Relaxed surfaces of MgCd3Se4 (P-43m)

Miller indices refer to the conventional cell with roughly a = 6.1 Å. A slab's termination, or an adsorbate's site, needn't be the most stable one. Unless it was free, the lattice is the bulk crystal's, which may come from another functional.

A (110) slab (15 Cd, 5 Mg and 20 Se atoms), relaxed in r2SCAN+rVV10 with the first 16 atoms held:
40
Lattice="6.057 0 0 0 8.5659 0 0 0 33.6991" pbc="T T F"
Cd 3.029 2.141 13.614
Se 1.482 4.283 13.569
Cd 3.029 6.424 13.614
Se 1.482 0 13.66
Mg 0 0 15.756
Se 4.575 2.096 15.756
Cd 0 4.283 15.756
Se 4.575 6.47 15.756
Se 1.482 0 17.852
Cd 3.029 2.141 17.897
Se 1.482 4.283 17.943
Cd 3.029 6.424 17.897
Cd 0 0 20.039
Se 4.575 2.187 20.039
Mg 0 4.283 20.039
Se 4.575 6.379 20.039
Se 4.421 2.097 6.988
Se 4.421 6.469 6.988
Mg 5.63 0 7.652
Cd 5.596 4.283 7.677
Cd 3.032 2.143 9.211
Cd 3.032 6.422 9.211
Se 1.466 0 9.318
Se 1.472 4.283 9.418
Se 4.533 2.187 11.435
Se 4.533 6.379 11.435
Cd 6.027 0 11.51
Mg 6.03 4.283 11.507
Cd 2.999 2.147 22.144
Cd 2.999 6.419 22.144
Se 1.436 4.283 22.173
Se 1.447 0 22.259
Se 4.566 2.111 24.286
Se 4.566 6.455 24.286
Mg 6.025 0 24.402
Cd 0.025 4.283 24.457
Cd 2.579 2.127 25.95
Cd 2.579 6.439 25.95
Se 1.281 0 26.582
Se 1.384 4.283 26.698

A (310) slab (27 Cd, 9 Mg and 36 Se atoms), relaxed in r2SCAN+rVV10 with the first 24 atoms held:
72
Lattice="6.057 0 0 0 19.1539 0 0 0 34.4916" pbc="T T F"
Se 1.482 8.64 14.811
Mg 0 3.831 14.852
Cd 0 13.408 14.852
Se 1.482 18.176 14.893
Cd 3.029 0.958 15.809
Se 4.575 5.705 15.789
Cd 3.029 10.535 15.809
Se 4.575 15.364 15.83
Se 1.482 2.894 16.726
Cd 0 7.662 16.767
Se 1.482 12.43 16.808
Mg 0 17.239 16.767
Cd 3.029 4.788 17.725
Se 4.575 9.618 17.745
Cd 3.029 14.365 17.725
Se 4.575 19.113 17.704
Se 1.482 16.301 18.641
Cd 0 1.915 18.682
Se 1.482 6.683 18.723
Mg 0 11.492 18.682
Cd 3.029 8.619 19.64
Se 4.575 13.367 19.62
Cd 3.029 18.196 19.64
Se 4.575 3.872 19.661
Se 4.241 0.267 8.126
Cd 5.926 17.686 8.544
Se 1.578 16.043 9.158
Mg 5.487 1.874 9.649
Se 4.344 4.045 9.898
Se 4.34 13.65 9.995
Cd 2.893 18.14 10.1
Cd 6.033 11.915 10.377
Se 1.405 1.022 10.986
Se 1.695 10.294 11.015
Mg 6.003 15.311 11.063
Cd 5.622 5.644 11.483
Se 4.441 7.878 11.81
Cd 2.972 3.022 11.888
Cd 3.03 12.386 11.983
Se 4.568 17.269 11.964
Mg 0.057 9.478 12.869
Se 1.476 14.362 12.898
Cd 6.028 0.063 13.02
Se 1.494 4.859 13.038
Cd 3.162 6.858 13.835
Se 4.496 2.022 13.865
Se 4.632 11.417 13.862
Cd 3.022 16.264 13.885
Se 1.551 0.98 20.646
Mg 0.081 5.632 20.639
Se 1.413 10.5 20.606
Cd 6.054 15.337 20.609
Se 4.589 7.566 21.507
Cd 2.998 12.406 21.479
Cd 3.074 3.008 21.641
Se 4.563 17.295 21.569
Mg 6.054 0.057 22.477
Se 1.319 4.666 22.635
Cd 6.023 9.47 22.62
Se 1.483 14.299 22.556
Cd 2.596 6.838 23.001
Cd 2.964 16.335 23.45
Se 4.806 2.092 23.478
Se 4.503 11.513 23.493
Cd 3.005 0.561 24.103
Mg 5.926 13.485 24.39
Se 1.226 18.064 24.474
Se 1.305 8.399 24.617
Cd 2.451 10.647 24.836
Se 4.696 15.529 25.356
Cd 2.908 13.98 25.976
Se 1.135 12.326 26.359
